Relaxed structures: amorphous SiO2/HfO2 with an oxide layer of 75% Ce and 25% La

Each slab has the added oxide between SiO2 below and HfO2 above. Learned potentials melted, quenched and relaxed it. DFT then relaxed only its middle, for up to 12 steps.

A slab (Ce6Hf24La2O111Si24), relaxed in r2SCAN:
167
Lattice="10.5 0 0 0 10.5 0 0 0 29" pbc="T T F"
O 2.17 0.05 5.114
O 4.675 0.869 5.139
O 9.89 1.242 5.074
O 7.197 1.579 5.316
O 4.207 8.718 5.476
O 5.341 3.475 5.595
Si 3.661 10.243 5.744
Si 0.76 0.581 5.767
Si 5.706 1.906 5.859
O 4.379 6.017 5.853
O 2.787 3.875 5.956
Si 8.631 1.666 6.067
Si 4.265 4.461 6.308
Si 4.683 7.5 6.466
O 0.191 9.733 6.473
O 0.354 4.46 6.624
O 1.183 1.843 6.692
O 8.65 3.185 6.656
O 6.298 7.531 6.728
Si 1.56 3.396 6.903
O 8.454 5.859 7.031
O 8.646 0.603 7.309
Si 9.352 4.511 7.26
O 3.704 10.429 7.369
O 5.608 1.663 7.476
Si 7.62 7.162 7.615
O 8.622 8.437 7.612
Si 9.533 9.768 7.616
O 3.813 7.754 7.822
O 4.452 4.374 7.933
Si 4.726 0.668 8.399
O 2.054 3.38 8.449
O 9.582 4.357 8.856
Si 3.324 4.108 9.123
O 10.137 9.924 9.086
O 7.095 6.997 9.178
O 5.77 10.275 9.225
Si 3.429 7.286 9.284
O 1.909 7.817 9.44
O 3.823 1.319 9.523
O 3.258 5.672 9.625
O 1.374 1.008 10.188
O 4.718 7.646 10.251
Si 9.802 4.703 10.44
O 10.321 6.336 10.539
Si 6.435 7.686 10.526
Si 0.212 10.425 10.493
O 3.19 3.358 10.571
Si 2.794 1.703 10.719
Si 6.199 0.021 10.813
Si 1.071 7.41 10.812
O 6.845 1.574 10.924
O 7.175 9.127 10.852
O 8.403 4.054 10.993
O 5.739 4.107 11.106
O 0.536 3.983 11.276
O 0.6 8.958 11.29
Si 7.045 3.184 11.415
O 9.645 0.452 11.579
O 2.277 7.015 11.797
Ce 4.314 5.627 11.884
O 6.412 6.798 11.88
O 5.076 10.124 11.867
O 2.931 1.181 12.194
Si 1.162 4.22 12.779
O 7.198 3.148 13.019
O 2.77 4.457 13.039
La 3.131 9.422 13.008
O 0.36 5.512 13.319
Ce 9.528 9.767 13.373
O 4.288 7.078 13.491
O 0.853 2.944 13.742
O 1.054 0.252 13.989
O 7.966 0.844 14.224
O 0.715 8.05 14.163
Si 7.033 2.227 14.313
O 8.256 8.192 14.31
Ce 6.135 7.532 14.408
Si 1.416 1.707 14.611
O 5.458 1.978 14.615
Si 0.589 6.496 14.589
O 5.444 9.531 14.778
O 2.962 1.87 15.121
O 7.847 2.965 15.544
La 3.518 4.158 15.465
O 2.986 9.68 15.45
O 5.457 5.483 15.551
O 1.752 5.818 15.575
O 9.793 6.274 15.572
O 9.734 9.867 15.609
Hf 4.612 0.47 15.807
O 0.579 1.674 16.034
Hf 8.976 8.065 16.31
Hf 1.22 9.824 16.369
Ce 8.667 1.226 16.473
O 6.9 7.611 16.579
O 6.375 1.236 16.834
O 0.577 8.106 17.056
O 2.084 3.76 17.617
Ce 0.557 5.638 17.572
Ce 6.067 5.647 17.629
O 8.092 9.595 17.642
O 2.319 0.474 17.725
O 4.66 3.669 17.836
O 9.993 3.508 17.907
O 9.124 6.683 17.895
O 4.593 7.332 17.947
O 4.803 10.281 17.899
O 10.276 0.384 17.985
Hf 1.043 2.029 18.225
Hf 6.203 8.786 18.396
Hf 6.08 2.267 18.478
O 7.166 4.003 18.762
O 7.921 1.635 19.028
O 2.189 5.728 19.231
O 6.831 6.899 19.179
Hf 3.321 3.96 19.424
Hf 3.456 0.08 19.468
O 2.393 8.919 19.543
Hf 9.026 10.444 19.549
Hf 8.936 3.524 19.587
Hf 3.484 7.295 19.63
O 2.457 2.08 19.674
Hf 8.706 7.303 19.741
O 7.532 9.108 19.943
O 4.986 1.756 20.014
O 4.671 5.376 20.028
O 9.789 5.382 20.017
O 10.227 1.917 20.053
O 10.085 8.782 20.06
O 4.893 8.915 20.075
O 3.668 0.136 21.716
O 8.918 0.133 21.709
O 3.677 3.629 21.715
O 8.928 3.622 21.711
O 3.67 7.138 21.719
O 8.922 7.132 21.712
O 0.946 0.133 21.91
O 6.196 0.131 21.911
O 0.955 3.63 21.903
O 6.205 3.631 21.903
O 0.948 7.132 21.91
O 6.197 7.133 21.913
Hf 5.083 1.882 22.198
Hf 10.334 1.882 22.195
Hf 5.088 5.38 22.199
Hf 10.339 5.378 22.194
Hf 5.081 8.884 22.204
Hf 10.333 8.883 22.196
Hf 2.417 0.133 23.3
Hf 7.669 0.131 23.296
Hf 2.421 3.63 23.297
Hf 7.672 3.627 23.294
Hf 2.419 7.132 23.301
Hf 7.671 7.13 23.296
O 1.269 1.886 23.725
O 3.712 1.883 23.672
O 6.521 1.884 23.724
O 8.962 1.877 23.669
O 1.275 5.38 23.723
O 3.715 5.381 23.668
O 6.527 5.378 23.724
O 8.966 5.377 23.662
O 1.27 8.883 23.723
O 3.71 8.888 23.676
O 6.522 8.881 23.726
O 8.962 8.882 23.666

A slab (Ce6Hf24La2O111Si24), relaxed in r2SCAN:
167
Lattice="10.5 0 0 0 10.5 0 0 0 29" pbc="T T F"
O 2.688 8.373 5.034
O 8.114 7.74 5.131
O 5.634 8.903 5.073
O 8.917 5.226 5.366
O 0.233 7.231 5.355
O 9.83 2.774 5.578
O 2.514 5.866 5.703
Si 4.132 8.754 5.735
O 7.098 3.295 5.782
Si 9.237 6.753 5.794
O 1.936 1.716 5.854
Si 1.753 7.309 5.881
Si 7.04 8.724 5.878
O 4.581 2.198 6.043
O 4.945 4.82 6.024
Si 8.638 3.799 6.079
O 7.721 10.191 6.097
O 3.812 10.216 6.343
O 10.269 0.332 6.45
Si 0.407 1.832 6.405
Si 5.612 3.394 6.447
Si 3.354 1.25 6.555
Si 3.883 5.871 6.599
O 4.424 7.41 6.624
Si 8.854 0.055 7.209
O 9.16 6.843 7.417
O 6.888 8.104 7.399
O 1.863 7.658 7.501
O 8.757 3.938 7.706
O 0.353 2.418 7.944
O 3.043 1.366 8.123
O 8.46 1.379 8.059
O 5.71 3.415 8.052
O 3.432 5.638 8.154
Si 8.254 7.881 8.271
O 9.001 9.326 8.254
Si 9.342 2.672 8.537
Si 2.546 6.866 8.779
Si 5.384 3.906 9.567
Si 3.465 1.52 9.675
O 1.317 6.403 9.74
O 8.096 7.284 9.748
O 5.373 5.535 9.792
O 3.555 7.518 9.83
O 4.614 0.411 9.962
O 4.001 3.08 9.96
O 9.58 3.058 10.044
O 5.772 8.411 10.219
Si 4.963 6.987 10.492
O 2.147 1.343 10.588
O 6.561 3.331 10.551
Si 5.237 9.781 10.943
La 0.932 3.258 11.228
Si 0.873 7.048 11.191
Si 8.39 6.79 11.252
O 9.917 6.339 11.362
O 0.927 8.629 11.41
O 7.486 5.503 11.666
O 6.437 10.416 11.805
Si 7.242 3.91 11.888
O 3.959 9.319 11.92
O 5.011 6.751 12.078
O 10.18 1.361 12.189
O 1.72 6.24 12.318
O 8.627 3.333 12.432
O 7.996 7.826 12.421
Ce 1.432 10.493 12.609
O 1.957 2.029 13.146
O 6.199 3.847 13.139
Si 9.308 2.14 13.323
Si 4.105 8.61 13.4
Ce 7.662 9.775 13.441
Ce 6.446 6.423 13.897
Si 1.923 6.508 13.935
O 5.638 8.684 13.912
O 8.144 1.23 13.95
O 3.402 7.241 13.998
O 10.393 9.951 14.098
O 3.16 9.691 14.223
O 4.348 2.496 14.547
O 10.175 2.901 14.455
O 2.017 5.012 14.499
Si 5.649 3.385 14.636
O 8.056 5.597 14.736
O 0.772 7.351 14.691
Ce 2.273 2.987 15.086
O 5.253 4.877 15.196
O 8.149 8.855 15.444
O 6.815 2.732 15.573
Hf 10.269 8.812 15.738
O 2.519 1.031 16.1
O 6.021 7.238 16.134
La 9.012 4.045 16.155
Hf 3.538 9.759 16.234
O 5.353 10.47 16.489
O 1.459 9.23 16.78
O 0.745 3.071 16.982
O 2.94 4.605 17.095
Ce 4.587 5.9 17.062
O 3.464 7.755 17.071
Hf 6.453 1.501 17.227
O 9.422 7.588 17.278
Hf 7.356 8.19 17.25
O 9.782 10.334 17.387
O 5.162 2.818 17.712
Ce 1.143 0.98 17.8
O 8.144 2.581 17.826
O 7.646 6.292 18.197
O 7.325 10.058 18.195
O 3.202 10.079 18.36
Hf 1.588 4.318 18.524
Hf 1.989 8.201 18.541
O 1.182 6.38 18.551
O 2.507 2.392 18.939
O 10.035 4.565 18.866
O 5.711 7.988 18.92
Hf 9.664 6.758 19.122
O 5.187 5.013 19.156
Hf 9.069 10.129 19.343
O 0.196 8.661 19.391
O 10.347 1.389 19.475
Hf 4.305 3.046 19.498
Hf 8.92 2.95 19.614
Hf 4.691 9.681 19.639
O 5.035 1.124 19.721
Hf 6.479 6.289 19.809
O 8.241 8.085 20.023
O 2.809 4.552 20.097
O 3.165 8.315 20.133
O 7.984 1.205 20.167
O 7.835 4.688 20.186
O 9.479 2.944 21.727
O 4.228 2.952 21.725
O 4.234 6.444 21.725
O 9.483 6.447 21.724
O 4.233 9.942 21.728
O 9.482 9.944 21.727
O 1.703 2.945 21.922
O 6.953 2.946 21.921
O 1.709 6.447 21.917
O 6.958 6.447 21.924
O 1.706 9.946 21.922
O 6.957 9.944 21.919
Hf 2.819 1.196 22.211
Hf 8.07 1.196 22.211
Hf 2.822 4.696 22.209
Hf 8.07 4.696 22.21
Hf 2.825 8.197 22.211
Hf 8.075 8.196 22.212
Hf 0.233 2.944 23.311
Hf 5.483 2.946 23.308
Hf 0.24 6.445 23.306
Hf 5.487 6.445 23.311
Hf 0.237 9.943 23.311
Hf 5.49 9.944 23.309
O 1.383 1.194 23.738
O 4.193 1.201 23.68
O 6.633 1.194 23.734
O 9.442 1.196 23.684
O 1.384 4.696 23.732
O 4.19 4.699 23.685
O 6.632 4.694 23.735
O 9.443 4.698 23.681
O 1.39 8.194 23.734
O 4.198 8.195 23.685
O 6.639 8.197 23.736
O 9.449 8.197 23.684

A slab (Ce6Hf24La2O111Si24), relaxed in r2SCAN:
167
Lattice="10.5 0 0 0 10.5 0 0 0 30" pbc="T T F"
O 8.064 9.692 5.4
O 6.904 7.275 5.641
O 8.141 2.042 5.841
O 1.685 6.778 5.911
O 9.667 7.594 5.915
O 1.143 9.414 5.904
O 4.306 6.373 6.037
Si 8.178 8.204 6.105
O 1.596 1.596 6.218
O 2.412 4.269 6.279
Si 8.206 0.493 6.394
Si 0.683 7.931 6.439
O 10.346 3.455 6.593
Si 2.838 5.842 6.564
Si 5.647 7.048 6.693
Si 0.858 0.258 6.786
O 9.749 0.4 6.909
Si 1.409 3.101 6.851
Si 8.802 3.103 6.918
O 8.108 4.556 7.092
O 5.395 8.51 7.422
O 6.993 0.261 7.489
O 7.948 8.412 7.725
O 6.148 6.028 7.841
O 0.767 7.976 8.069
O 2.857 6.079 8.158
Si 6.639 9.309 8.158
O 8.52 2.298 8.314
O 1.36 10.481 8.309
O 1.627 2.932 8.438
Si 7.375 5.182 8.41
Si 0.899 9.18 9.16
O 6.852 3.969 9.344
O 8.363 6.019 9.413
O 3.755 4.232 9.625
Si 3.574 5.864 9.598
Si 8.01 2.853 9.746
O 6.24 9.242 9.724
Si 2.479 3.208 9.782
O 4.864 6.802 9.955
O 10.036 9.439 10.008
O 2.138 8.874 10.136
O 3.008 1.838 10.446
O 9.198 3.749 10.414
O 2.491 6.216 10.745
Si 5.503 8.112 10.725
O 7.53 1.768 10.826
O 1.434 3.868 10.824
Si 8.933 5.316 10.789
O 10.365 5.988 11.201
Si 1.333 5.345 11.457
O 4.284 8.751 11.565
Si 2.681 8.972 11.641
Ce 8.738 9.99 11.64
O 6.718 7.832 11.734
Si 3.232 1.385 11.985
O 7.923 5.352 12.043
O 4.806 1.283 12.297
O 2.493 10.472 12.255
O 10.173 0.502 12.601
O 1.872 7.979 12.611
Ce 6.359 2.584 12.715
O 4.735 3.97 12.829
O 9.213 8.185 13.023
O 2.481 2.363 13.062
O 1.577 5.248 13.054
O 7.42 0.439 13.28
Ce 7.429 6.864 13.579
Hf 3.062 4.13 13.96
Ce 0.446 7.452 14.061
Ce 0.769 1.197 14.355
O 7.052 3.99 14.432
O 6.726 8.667 14.544
O 9.738 2.48 14.699
Si 7.174 10.216 14.74
O 9.278 6.146 14.775
O 1.206 9.455 14.779
O 2.846 6.006 15.24
O 5.474 5.986 15.23
O 1.831 3.29 15.41
O 4.495 3.579 15.469
Si 5.904 4.391 15.501
O 8.652 10.08 15.499
O 6.246 0.701 15.585
La 9.156 4.136 16.024
Si 4.133 6.385 16.148
O 3.072 0.596 16.179
O 0.187 0.633 16.736
Ce 2.381 9.366 16.668
Si 9.629 9.873 16.731
O 4.335 7.852 16.773
O 10.383 8.417 16.784
O 6.669 4.378 16.909
Hf 2.416 3.877 17.164
O 3.98 5.393 17.457
La 5.186 1.053 17.564
O 0.625 4.62 17.666
O 4.003 2.996 18.276
O 9.13 9.989 18.295
O 1.726 6.989 18.409
O 3.851 9.701 18.427
O 1.668 2.421 18.454
O 6.507 9.661 18.479
O 6.604 2.721 18.709
O 9.54 3.053 18.684
Hf 5.477 4.425 18.749
O 9.494 6.107 18.736
O 6.347 6.389 18.687
Hf 5.272 8.166 18.783
O 1.237 9.812 18.763
Hf 0.095 1.152 18.868
Hf 0.023 7.978 18.864
Si 10.214 4.596 19.174
Hf 2.826 2.679 20.122
O 3.696 4.675 20.078
Hf 2.516 6.35 20.122
Hf 7.833 6.35 20.147
Hf 7.735 9.9 20.093
O 9.09 1.033 20.237
Hf 7.891 2.722 20.187
O 3.791 7.925 20.192
O 8.93 8.123 20.165
Hf 2.717 9.839 20.162
O 3.814 1.03 20.265
O 1.013 4.673 20.286
O 8.97 4.568 20.415
O 1.268 1.121 20.582
O 6.459 4.572 20.564
O 1.165 8.013 20.638
O 6.443 8.134 20.582
O 6.609 1.019 20.667
O 2.345 2.823 22.235
O 7.6 2.82 22.243
O 2.349 6.319 22.235
O 7.6 6.313 22.24
O 2.345 9.816 22.234
O 7.594 9.822 22.242
O 5.07 2.819 22.428
O 10.321 2.823 22.439
O 5.073 6.319 22.437
O 10.321 6.322 22.432
O 5.069 9.822 22.437
O 10.314 9.819 22.427
Hf 0.93 1.069 22.715
Hf 6.185 1.071 22.726
Hf 0.935 4.573 22.72
Hf 6.187 4.568 22.723
Hf 0.934 8.073 22.717
Hf 6.183 8.07 22.723
Hf 3.597 2.818 23.819
Hf 8.848 2.82 23.83
Hf 3.597 6.318 23.823
Hf 8.85 6.319 23.825
Hf 3.594 9.819 23.822
Hf 8.848 9.818 23.824
O 2.298 1.069 24.188
O 4.739 1.074 24.247
O 7.551 1.073 24.202
O 9.993 1.065 24.243
O 2.299 4.574 24.198
O 4.741 4.565 24.242
O 7.551 4.569 24.201
O 9.995 4.574 24.248
O 2.301 8.071 24.192
O 4.742 8.068 24.247
O 7.554 8.069 24.193
O 9.996 8.072 24.245

A slab (Ce6Hf24La2O111Si24), relaxed in r2SCAN:
167
Lattice="10.5 0 0 0 10.5 0 0 0 30" pbc="T T F"
O 3.106 8.949 5.474
O 0.48 10.253 5.503
O 5.95 8.423 5.625
O 4.925 0.256 5.955
O 8.492 9.428 6.062
O 8.967 1.576 6.203
Si 4.584 9.181 6.152
Si 1.683 9.349 6.197
O 7.892 6.78 6.3
Si 9.61 0.079 6.381
Si 7.364 8.308 6.469
O 0.907 7.991 6.59
O 6.48 2.259 6.718
O 8.209 4.13 6.894
O 10.202 5.732 7.013
Si 8.014 2.541 7.125
Si 5.309 1.259 7.159
Si 8.597 5.654 7.244
O 3.987 2.076 7.527
O 2.145 10.183 7.509
Si 0.682 6.831 7.669
O 4.511 8.769 7.746
O 10.131 0.107 7.939
O 2.105 6.207 8.04
O 7.072 8.589 8.053
O 5.833 0.377 8.421
Si 1.116 0.447 8.502
O 1.533 2.036 8.487
O 8.243 2.182 8.697
Si 3.064 2.583 8.725
Si 5.747 9.278 8.691
O 3.358 4.165 8.793
O 8.265 6.064 8.794
O 0.012 7.313 9.073
Si 2.675 5.5 9.36
Si 9.001 7.311 9.671
O 1.019 10.165 9.895
O 8.972 8.958 10.042
O 3.545 1.766 10.073
O 3.732 6.344 10.249
Si 8.193 1.845 10.281
O 1.351 5.134 10.283
O 5.777 9.085 10.309
O 9.538 1.03 10.742
Si 10.078 9.993 10.663
O 7.059 0.818 10.8
O 8.007 3.322 10.921
O 8.569 6.742 11.101
O 2.354 8.15 11.406
Si 6.216 10.145 11.519
Si 3.594 1.303 11.624
Si 3.353 6.908 11.743
Si 1.085 5.026 11.888
O 4.864 0.393 12.008
O 2.327 0.321 12.073
O 0.13 9.481 12.123
O 5.817 4.386 12.239
O 0.518 3.59 12.294
Si 7.339 3.874 12.297
O 2.543 5.591 12.439
Si 1.749 9.286 12.395
O 3.291 2.591 12.541
O 0.101 6.145 12.618
Si 8.989 6.414 12.591
O 6.931 9.438 12.815
O 4.421 7.195 12.874
O 8.34 4.992 13
O 7.452 2.572 13.262
Ce 1.344 2.008 13.635
O 8.586 7.548 13.65
Ce 4.271 4.483 13.835
O 2.099 8.914 13.896
Si 7.481 8.653 14.186
O 5.02 2.357 14.58
O 1.844 3.891 14.574
Si 6.623 2.677 14.652
O 6.478 4.278 14.981
O 6.309 7.849 15.006
Ce 3.874 8.139 15.048
O 2.421 1.208 15.277
Ce 10.346 4.614 15.264
O 10.337 2.056 15.434
O 4.205 5.911 15.351
O 8.132 9.477 15.428
O 7.296 1.503 15.517
O 4.997 10.032 15.754
O 10.134 6.242 16.464
Ce 4.577 1.471 16.629
O 8.805 3.809 16.603
O 2.406 8.373 16.641
La 6.376 5.918 16.657
Hf 8.629 1.797 16.948
Hf 1.405 1.877 16.881
Hf 6.552 9.26 17.043
O 3.233 3.064 17.075
O 0.852 3.838 17.131
La 10.006 8.47 17.28
O 6.34 2.721 17.441
O 4.953 7.927 17.392
O 7.76 7.774 17.544
O 10.426 0.769 17.786
O 2.561 0.461 17.944
O 7.812 0.126 18.08
Hf 3.306 9.005 18.266
O 5.064 10.334 18.392
Ce 9.936 4.473 18.616
O 4.857 5.098 18.568
O 7.772 5.227 18.648
O 1.489 5.651 18.831
Hf 2.883 3.988 18.879
O 8.633 2.555 18.972
O 1.272 8.935 19.115
Hf 6.369 3.612 19.182
O 1.487 2.537 19.285
O 4.387 2.65 19.438
O 9.78 7.395 19.5
Hf 1.242 0.514 19.716
O 3.239 7.625 19.843
Hf 8.142 0.832 20.058
O 6.367 7.569 20.053
Hf 4.914 0.865 20.186
Hf 4.784 6.376 20.186
Hf 8.019 6.574 20.163
Hf 1.22 7.018 20.168
O 6.592 2.135 20.456
O 3.069 10.459 20.54
O 9.951 0.021 20.563
O 9.919 5.137 20.644
O 3.179 5.009 20.662
O 6.466 5.065 20.72
O 6.565 10.203 20.656
O 1.262 1.034 22.261
O 4.764 1.034 22.265
O 8.264 1.035 22.264
O 1.265 6.286 22.27
O 4.764 6.282 22.267
O 8.267 6.286 22.267
O 1.267 3.759 22.459
O 4.766 3.755 22.461
O 8.267 3.759 22.464
O 1.267 9.007 22.462
O 4.767 9.005 22.459
O 8.265 9.007 22.461
Hf 3.017 4.872 22.75
Hf 6.517 4.871 22.749
Hf 3.018 10.12 22.744
Hf 6.517 10.122 22.748
Hf 10.015 10.122 22.745
Hf 10.016 4.874 22.752
Hf 1.266 2.284 23.847
Hf 4.765 2.283 23.85
Hf 8.266 2.284 23.85
Hf 1.265 7.536 23.855
Hf 4.766 7.534 23.851
Hf 8.265 7.535 23.852
O 3.016 0.988 24.215
O 6.517 0.988 24.222
O 10.016 0.989 24.217
O 3.017 6.239 24.223
O 6.516 6.239 24.22
O 10.015 6.24 24.226
O 3.016 3.43 24.275
O 6.515 3.429 24.276
O 10.019 3.429 24.274
O 3.017 8.681 24.275
O 6.514 8.68 24.275
O 10.015 8.682 24.274

A slab (Ce6Hf24La2O111Si24), relaxed in r2SCAN:
167
Lattice="10.5 0 0 0 10.5 0 0 0 29" pbc="T T F"
O 5.563 3.87 5.036
O 8.309 4.967 5.05
O 2.836 3.386 5.271
O 0.028 6.51 5.31
O 0.514 9.245 5.426
O 0.252 3.848 5.534
O 1.137 1.319 5.728
Si 7.028 4.199 5.738
Si 9.777 5.136 5.772
O 6.629 0.207 5.931
O 9.182 0.542 5.95
O 7.637 2.713 5.946
Si 4.324 3.213 5.912
O 4.456 1.588 6.041
Si 1.472 2.885 6.007
Si 0.607 7.782 6.14
O 4.326 9.26 6.09
Si 0.201 0.11 6.261
Si 7.81 1.194 6.446
Si 5.103 0.162 6.483
O 2.194 7.564 6.458
O 6.644 5.121 7.033
Si 3.623 8.075 7.029
O 4.559 6.758 7.242
O 4.365 4.037 7.335
O 9.522 5.233 7.359
O 10.154 7.907 7.463
O 1.792 2.909 7.598
Si 5.218 5.362 7.801
O 0.399 10.289 7.882
O 7.838 1.337 8.048
O 5.194 0.178 8.09
O 3.38 8.829 8.454
Si 10.381 8.952 8.695
Si 9.233 4.863 8.892
O 7.992 3.855 9.04
Si 2.016 2.267 9.068
Si 4.005 10.216 9.079
O 3.121 1.084 9.187
Si 7.573 2.284 9.407
O 5.465 5.465 9.364
O 0.052 4.118 9.461
O 9.16 9.423 9.645
O 0.696 1.569 9.653
O 0.794 7.988 9.689
O 9.225 6.238 9.794
O 6.146 2.218 10.109
O 2.378 3.484 10.171
O 8.723 1.867 10.501
Si 10.431 6.948 10.641
O 4.381 9.747 10.581
Si 0.973 4.147 10.783
Si 5.411 6.215 10.773
Si 10.236 1.666 10.935
O 3.884 6.819 11.02
O 6.062 7.712 11.002
O 0.891 5.726 11.279
Si 9.262 9.524 11.28
Si 4.573 8.345 11.406
O 10.335 0.215 11.683
O 9.828 8.03 11.73
O 0.356 2.972 11.797
O 5.947 5.147 11.848
O 7.836 9.979 11.869
La 4.669 2.442 11.996
O 8.385 6.092 12.812
O 4.019 8.538 12.867
O 3.091 0.976 13.039
O 7.509 3.588 13.131
O 3.097 3.877 13.07
Si 7.11 5.195 13.07
Si 7.63 10.15 13.485
O 1.518 7.939 13.588
Ce 2.852 6.096 13.738
O 6.113 9.892 13.849
Hf 2.588 9.665 13.86
O 8.022 1.183 14.145
O 8.846 9.275 14.086
O 5.608 2.097 14.152
Ce 1.808 2.454 14.34
Ce 9.944 7.105 14.278
Si 7.135 2.599 14.361
O 1.024 5.397 14.374
O 6.205 5.517 14.384
O 1.038 0.226 14.541
O 0.028 2.299 15.502
O 3.627 9.638 15.524
O 8.648 6.16 15.564
O 3.557 6.717 15.561
Ce 9.72 0.055 15.791
Ce 5.486 0.272 15.78
O 7.274 3.292 15.818
O 10.422 8.529 16.038
O 3.058 2.49 16.103
Hf 6.969 5.457 16.231
O 7.275 9.828 16.314
O 6.048 6.971 17.23
Ce 3.49 8.02 17.276
La 10.45 3.426 17.517
O 5.496 1.752 17.659
O 8.674 1.856 17.726
O 5.481 4.403 17.712
O 1.63 6.935 17.698
O 8.35 4.666 17.785
O 5.248 9.543 17.818
O 1.782 9.607 17.814
Hf 3.745 3.184 17.883
O 2.083 4.311 17.885
O 9.13 9.795 17.926
O 8.853 7.294 17.98
Hf 7.232 8.526 18.014
Hf 7.089 2.974 18.233
Hf 0.149 8.286 18.192
O 0.335 1.568 19.075
O 3.439 1.61 19.087
O 3.74 6.799 19.154
Hf 1.897 0.299 19.413
Hf 5.294 0.394 19.369
Hf 8.992 0.638 19.394
Hf 1.88 5.687 19.36
Hf 5.436 5.726 19.41
Hf 8.828 5.862 19.459
O 7.024 6.934 19.646
O 7.083 1.615 19.703
O 0.159 6.901 19.709
O 7.109 9.632 19.723
O 3.753 4.32 19.825
O 0.038 4.432 19.752
O 7.072 4.314 19.883
O 0.14 9.611 19.895
O 3.652 9.692 19.907
O 1.872 0.267 21.496
O 5.377 0.264 21.495
O 8.875 0.268 21.497
O 1.881 5.517 21.509
O 5.38 5.516 21.509
O 8.882 5.521 21.516
O 1.876 2.99 21.701
O 5.379 2.989 21.698
O 8.878 2.993 21.704
O 1.88 8.237 21.693
O 5.378 8.235 21.694
O 8.879 8.24 21.702
Hf 0.129 4.108 21.997
Hf 3.628 4.105 21.99
Hf 7.128 4.107 21.995
Hf 0.13 9.355 21.978
Hf 3.629 9.353 21.976
Hf 7.128 9.353 21.98
Hf 1.875 1.515 23.084
Hf 5.376 1.515 23.083
Hf 8.875 1.515 23.085
Hf 1.882 6.771 23.091
Hf 5.379 6.769 23.092
Hf 8.881 6.772 23.098
O 3.627 0.222 23.448
O 0.124 0.22 23.453
O 7.125 0.22 23.452
O 0.126 2.662 23.519
O 3.626 2.663 23.513
O 7.125 2.662 23.517
O 0.136 5.474 23.473
O 3.632 5.474 23.464
O 7.129 5.474 23.47
O 0.133 7.918 23.512
O 3.63 7.919 23.512
O 7.127 7.917 23.513
